Relaxed structures from a DFT study of CF3C(O)2CHC(O)CF2O adsorbed on Cu(111)

They can include metastable forms and reference structures, such as a clean host or a free molecule. Learned potentials proposed many of the starting structures, and made any amorphous part.

A slab (C5Cu100F5HO4), relaxed in rev-vdW-DF2 with the first 50 atoms held:
115
Lattice="12.7551 0 0 -6.3776 11.0463 0 0 0 25" pbc="T T F"
Cu 1.275 0.736 6
Cu 3.826 0.736 6
Cu 6.378 0.736 6
Cu 8.929 0.736 6
Cu 11.48 0.736 6
Cu 0 2.946 6
Cu 2.551 2.946 6
Cu 5.102 2.946 6
Cu 7.653 2.946 6
Cu 10.204 2.946 6
Cu -1.276 5.155 6
Cu 1.275 5.155 6
Cu 3.826 5.155 6
Cu 6.378 5.155 6
Cu 8.929 5.155 6
Cu -2.551 7.364 6
Cu 0 7.364 6
Cu 2.551 7.364 6
Cu 5.102 7.364 6
Cu 7.653 7.364 6
Cu -3.827 9.573 6
Cu -1.276 9.573 6
Cu 1.275 9.573 6
Cu 3.826 9.573 6
Cu 6.378 9.573 6
Cu 0 0 8.083
Cu 2.551 0 8.083
Cu 5.102 0 8.083
Cu 7.653 0 8.083
Cu 10.204 0 8.083
Cu -1.276 2.209 8.083
Cu 1.276 2.209 8.083
Cu 3.826 2.209 8.083
Cu 6.378 2.209 8.083
Cu 8.929 2.209 8.083
Cu -2.551 4.418 8.083
Cu 0 4.418 8.083
Cu 2.551 4.418 8.083
Cu 5.102 4.418 8.083
Cu 7.653 4.418 8.083
Cu -3.827 6.628 8.083
Cu -1.276 6.628 8.083
Cu 1.275 6.628 8.083
Cu 3.826 6.628 8.083
Cu 6.378 6.628 8.083
Cu -5.102 8.837 8.083
Cu -2.551 8.837 8.083
Cu 0 8.837 8.083
Cu 2.551 8.837 8.083
Cu 5.102 8.837 8.083
Cu 2.554 1.478 10.142
Cu 5.111 1.486 10.136
Cu 7.652 1.478 10.13
Cu -1.283 3.671 10.144
Cu 1.265 3.671 10.145
Cu 3.828 3.682 10.137
Cu -0.01 5.888 10.145
Cu 2.544 5.886 10.134
Cu -3.817 8.1 10.141
Cu 1.26 8.106 10.133
Cu -5.084 10.318 10.106
Cu -2.532 10.327 10.127
Cu -0.004 10.319 10.132
Cu -0.021 1.445 10.187
Cu 10.22 1.442 10.187
Cu 6.373 3.716 10.182
Cu 8.927 3.688 10.172
Cu -2.567 5.897 10.181
Cu 5.109 5.918 10.208
Cu 7.65 5.888 10.171
Cu -1.299 8.096 10.178
Cu 3.832 8.088 10.18
Cu 6.372 8.1 10.171
Cu 2.55 10.3 10.154
Cu 5.083 10.305 10.165
Cu 7.689 7.445 12.148
Cu 6.508 9.633 12.108
Cu 6.358 0.743 12.207
Cu 8.871 0.742 12.207
Cu 1.339 0.791 12.197
Cu 3.848 0.762 12.208
Cu -0.013 2.929 12.213
Cu 2.542 2.949 12.211
Cu 5.08 2.94 12.205
Cu 7.624 2.908 12.21
Cu 10.211 2.899 12.212
Cu -1.261 5.12 12.187
Cu 1.239 5.125 12.215
Cu 3.75 5.114 12.174
Cu 2.442 7.311 12.17
Cu -0.022 7.353 12.213
Cu -3.755 9.636 12.155
Cu -1.269 9.603 12.214
Cu 1.203 9.571 12.194
Cu 3.674 9.591 12.217
Cu 8.928 5.029 12.256
Cu 6.359 5.113 12.296
Cu 4.988 7.349 12.325
Cu -2.488 7.418 12.293
Cu 11.432 0.708 12.374
O 8.925 6.507 13.631
O 6.064 6.389 13.845
O 4.396 8.668 13.778
O 5.874 10.489 13.768
C 6.842 7.23 14.54
C 5.37 9.363 14.492
C 8.242 6.648 14.812
C 6.569 8.52 14.883
F 8.136 5.422 15.421
F 3.648 10.763 15.418
H 7.323 9.05 15.465
F -3.788 7.442 15.659
C 4.666 9.938 15.762
F 4.157 8.949 16.525
F 5.531 10.648 16.522

A slab (C5Cu100F5HO4), relaxed in rev-vdW-DF2 with the first 50 atoms held:
115
Lattice="12.7551 0 0 -6.3776 11.0463 0 0 0 25" pbc="T T F"
Cu 1.275 0.736 6
Cu 3.826 0.736 6
Cu 6.378 0.736 6
Cu 8.929 0.736 6
Cu 11.48 0.736 6
Cu 0 2.946 6
Cu 2.551 2.946 6
Cu 5.102 2.946 6
Cu 7.653 2.946 6
Cu 10.204 2.946 6
Cu -1.276 5.155 6
Cu 1.275 5.155 6
Cu 3.826 5.155 6
Cu 6.378 5.155 6
Cu 8.929 5.155 6
Cu -2.551 7.364 6
Cu 0 7.364 6
Cu 2.551 7.364 6
Cu 5.102 7.364 6
Cu 7.653 7.364 6
Cu -3.827 9.573 6
Cu -1.276 9.573 6
Cu 1.275 9.573 6
Cu 3.826 9.573 6
Cu 6.378 9.573 6
Cu 0 0 8.083
Cu 2.551 0 8.083
Cu 5.102 0 8.083
Cu 7.653 0 8.083
Cu 10.204 0 8.083
Cu -1.276 2.209 8.083
Cu 1.276 2.209 8.083
Cu 3.826 2.209 8.083
Cu 6.378 2.209 8.083
Cu 8.929 2.209 8.083
Cu -2.551 4.418 8.083
Cu 0 4.418 8.083
Cu 2.551 4.418 8.083
Cu 5.102 4.418 8.083
Cu 7.653 4.418 8.083
Cu -3.827 6.628 8.083
Cu -1.276 6.628 8.083
Cu 1.275 6.628 8.083
Cu 3.826 6.628 8.083
Cu 6.378 6.628 8.083
Cu -5.102 8.837 8.083
Cu -2.551 8.837 8.083
Cu 0 8.837 8.083
Cu 2.551 8.837 8.083
Cu 5.102 8.837 8.083
Cu 0.001 1.458 10.136
Cu 2.542 1.469 10.129
Cu 5.092 1.481 10.132
Cu 7.657 1.485 10.14
Cu 10.209 1.471 10.136
Cu -1.276 3.67 10.14
Cu 6.375 3.695 10.146
Cu 8.936 3.694 10.144
Cu 0.022 5.84 10.095
Cu 7.658 5.903 10.145
Cu -1.293 8.125 10.134
Cu 1.283 8.114 10.146
Cu -5.103 10.297 10.137
Cu 5.098 10.302 10.139
Cu 1.277 3.683 10.167
Cu 3.816 3.711 10.165
Cu -2.53 5.92 10.183
Cu 2.535 5.92 10.237
Cu 5.094 5.904 10.173
Cu -3.802 8.095 10.189
Cu 3.808 8.087 10.205
Cu 6.354 8.088 10.189
Cu -2.544 10.307 10.168
Cu -0.008 10.318 10.158
Cu 2.529 10.31 10.167
Cu -0.012 7.229 11.986
Cu 1.266 0.723 12.205
Cu 11.478 0.741 12.207
Cu 3.805 0.771 12.195
Cu 6.377 0.844 12.172
Cu 8.942 0.799 12.196
Cu -0.019 2.884 12.196
Cu 2.548 2.891 12.196
Cu 5.114 2.947 12.196
Cu 10.197 2.941 12.209
Cu 7.672 2.979 12.213
Cu -1.295 5.062 12.191
Cu 3.84 5.069 12.235
Cu 6.438 5.152 12.184
Cu 8.947 5.173 12.214
Cu 7.687 7.373 12.219
Cu -3.851 9.594 12.217
Cu 3.835 9.645 12.198
Cu 6.377 9.594 12.211
Cu -1.342 9.667 12.249
Cu 1.264 5.043 12.283
Cu 5.125 7.428 12.309
Cu 2.456 7.528 12.335
Cu 1.277 9.715 12.261
Cu -2.523 7.402 12.372
O -0.817 7.291 13.737
O -0.07 9.512 13.742
O 4.351 6.234 13.76
O 1.511 5.441 14.188
C 1.504 7.854 14.393
C 0.013 8.233 14.354
C 2.065 6.566 14.482
H 2.105 8.646 14.847
C 3.577 6.466 14.853
F 4.014 7.614 15.481
F 3.739 5.45 15.755
C -0.523 8.414 15.811
F -1.81 8.824 15.798
F -0.461 7.251 16.494
F 0.2 9.333 16.49

A slab (C5Cu100F5HO4), relaxed in rev-vdW-DF2 with the first 50 atoms held:
115
Lattice="12.7551 0 0 -6.3776 11.0463 0 0 0 25" pbc="T T F"
Cu 1.275 0.736 6
Cu 3.826 0.736 6
Cu 6.378 0.736 6
Cu 8.929 0.736 6
Cu 11.48 0.736 6
Cu 0 2.946 6
Cu 2.551 2.946 6
Cu 5.102 2.946 6
Cu 7.653 2.946 6
Cu 10.204 2.946 6
Cu -1.276 5.155 6
Cu 1.275 5.155 6
Cu 3.826 5.155 6
Cu 6.378 5.155 6
Cu 8.929 5.155 6
Cu -2.551 7.364 6
Cu 0 7.364 6
Cu 2.551 7.364 6
Cu 5.102 7.364 6
Cu 7.653 7.364 6
Cu -3.827 9.573 6
Cu -1.276 9.573 6
Cu 1.275 9.573 6
Cu 3.826 9.573 6
Cu 6.378 9.573 6
Cu 0 0 8.083
Cu 2.551 0 8.083
Cu 5.102 0 8.083
Cu 7.653 0 8.083
Cu 10.204 0 8.083
Cu -1.276 2.209 8.083
Cu 1.276 2.209 8.083
Cu 3.826 2.209 8.083
Cu 6.378 2.209 8.083
Cu 8.929 2.209 8.083
Cu -2.551 4.418 8.083
Cu 0 4.418 8.083
Cu 2.551 4.418 8.083
Cu 5.102 4.418 8.083
Cu 7.653 4.418 8.083
Cu -3.827 6.628 8.083
Cu -1.276 6.628 8.083
Cu 1.275 6.628 8.083
Cu 3.826 6.628 8.083
Cu 6.378 6.628 8.083
Cu -5.102 8.837 8.083
Cu -2.551 8.837 8.083
Cu 0 8.837 8.083
Cu 2.551 8.837 8.083
Cu 5.102 8.837 8.083
Cu 5.093 1.475 10.143
Cu 7.645 1.475 10.148
Cu 10.178 1.507 10.118
Cu 3.82 3.683 10.138
Cu 6.363 3.686 10.139
Cu 5.092 5.897 10.134
Cu 7.643 5.886 10.13
Cu -3.834 8.098 10.138
Cu -1.271 8.098 10.144
Cu 1.287 8.104 10.141
Cu -2.547 10.311 10.145
Cu 0.009 10.31 10.146
Cu 5.115 10.293 10.141
Cu 0.008 1.483 10.162
Cu 2.524 1.456 10.184
Cu -1.278 3.671 10.205
Cu 1.269 3.689 10.169
Cu 8.928 3.683 10.168
Cu -2.54 5.881 10.164
Cu 0.005 5.879 10.172
Cu 2.537 5.887 10.174
Cu 3.835 8.129 10.185
Cu 6.378 8.104 10.159
Cu -5.102 10.31 10.16
Cu 2.588 10.315 10.185
Cu 11.399 0.803 12.04
Cu 3.848 0.722 12.211
Cu 6.355 0.733 12.211
Cu 8.839 0.755 12.204
Cu 0.062 2.878 12.235
Cu 2.602 2.924 12.192
Cu 5.093 2.94 12.213
Cu 7.584 2.957 12.2
Cu 3.849 5.147 12.21
Cu 6.36 5.148 12.206
Cu -1.363 5.227 12.233
Cu 8.876 5.176 12.203
Cu 5.109 7.322 12.209
Cu 7.672 7.322 12.2
Cu -2.552 7.383 12.203
Cu 0.018 7.406 12.182
Cu 2.575 7.392 12.211
Cu 6.431 9.445 12.215
Cu -3.753 9.538 12.184
Cu -1.25 9.575 12.214
Cu 1.287 9.576 12.208
Cu 1.317 0.708 12.319
Cu 10.103 2.983 12.278
Cu 1.374 5.203 12.283
Cu 3.869 9.547 12.363
O -0.088 4.501 13.595
O 4.549 10.941 13.708
O -5.888 10.57 13.755
O 10.426 2.69 14.166
C 12.111 0.04 14.447
C -1.105 2.602 14.608
C -0.324 1.481 14.783
C -0.413 3.977 14.822
H 0.645 1.616 15.263
F 5.387 8.915 15.422
F -1.245 4.838 15.481
F 0.725 3.879 15.579
C 5.582 10.221 15.736
F 6.685 10.297 16.512
F 4.526 10.629 16.469

A slab (C5Cu100F5HO4), relaxed in rev-vdW-DF2 with the first 50 atoms held:
115
Lattice="12.7551 0 0 -6.3776 11.0463 0 0 0 25" pbc="T T F"
Cu 1.275 0.736 6
Cu 3.826 0.736 6
Cu 6.378 0.736 6
Cu 8.929 0.736 6
Cu 11.48 0.736 6
Cu 0 2.946 6
Cu 2.551 2.946 6
Cu 5.102 2.946 6
Cu 7.653 2.946 6
Cu 10.204 2.946 6
Cu -1.276 5.155 6
Cu 1.275 5.155 6
Cu 3.826 5.155 6
Cu 6.378 5.155 6
Cu 8.929 5.155 6
Cu -2.551 7.364 6
Cu 0 7.364 6
Cu 2.551 7.364 6
Cu 5.102 7.364 6
Cu 7.653 7.364 6
Cu -3.827 9.573 6
Cu -1.276 9.573 6
Cu 1.275 9.573 6
Cu 3.826 9.573 6
Cu 6.378 9.573 6
Cu 0 0 8.083
Cu 2.551 0 8.083
Cu 5.102 0 8.083
Cu 7.653 0 8.083
Cu 10.204 0 8.083
Cu -1.276 2.209 8.083
Cu 1.276 2.209 8.083
Cu 3.826 2.209 8.083
Cu 6.378 2.209 8.083
Cu 8.929 2.209 8.083
Cu -2.551 4.418 8.083
Cu 0 4.418 8.083
Cu 2.551 4.418 8.083
Cu 5.102 4.418 8.083
Cu 7.653 4.418 8.083
Cu -3.827 6.628 8.083
Cu -1.276 6.628 8.083
Cu 1.275 6.628 8.083
Cu 3.826 6.628 8.083
Cu 6.378 6.628 8.083
Cu -5.102 8.837 8.083
Cu -2.551 8.837 8.083
Cu 0 8.837 8.083
Cu 2.551 8.837 8.083
Cu 5.102 8.837 8.083
Cu 2.551 1.475 10.136
Cu 5.087 1.475 10.136
Cu 7.635 1.486 10.133
Cu 1.282 3.689 10.129
Cu 3.824 3.69 10.135
Cu -2.552 5.889 10.147
Cu 0.005 5.893 10.139
Cu 5.101 5.893 10.149
Cu 7.65 5.889 10.14
Cu -3.826 8.102 10.144
Cu -1.274 8.099 10.145
Cu -2.559 10.31 10.142
Cu -0.003 10.303 10.145
Cu 2.542 10.315 10.129
Cu -0.002 1.475 10.157
Cu 10.219 1.468 10.179
Cu -1.289 3.679 10.173
Cu 6.389 3.664 10.163
Cu 8.926 3.661 10.182
Cu 2.555 5.919 10.185
Cu 1.299 8.085 10.18
Cu 3.821 8.102 10.169
Cu 6.37 8.112 10.165
Cu -5.126 10.298 10.186
Cu 5.103 10.321 10.188
Cu 8.835 0.701 12.12
Cu 3.818 0.731 12.213
Cu 6.3 0.719 12.181
Cu 1.34 0.756 12.2
Cu 11.591 0.802 12.249
Cu 2.556 2.946 12.203
Cu 5.071 2.933 12.211
Cu 0.055 2.988 12.198
Cu 1.264 5.147 12.197
Cu 3.817 5.102 12.207
Cu 6.388 5.124 12.193
Cu -1.267 5.181 12.205
Cu 8.932 5.176 12.193
Cu 5.127 7.223 12.198
Cu 7.689 7.348 12.188
Cu -2.55 7.365 12.214
Cu -0.03 7.355 12.202
Cu -3.812 9.567 12.213
Cu -1.302 9.562 12.212
Cu 1.204 9.562 12.208
Cu 3.716 9.651 12.164
Cu 7.569 2.96 12.285
Cu 10.288 3.004 12.266
Cu 2.504 7.335 12.348
Cu 6.452 9.621 12.323
O 5.014 8.717 13.456
O 9.022 2.121 13.61
O 11.363 0.499 14.182
O 3.103 7.591 14.158
C 10.155 0.186 14.501
C 3.942 8.615 14.46
C 3.208 9.953 14.522
C 9.236 1.421 14.764
H 2.194 9.867 14.918
F 8.021 1.04 15.29
F 9.824 2.229 15.694
F 5.346 7.112 15.699
C 4.667 8.277 15.802
F 5.551 9.241 16.144
F 3.773 8.159 16.806
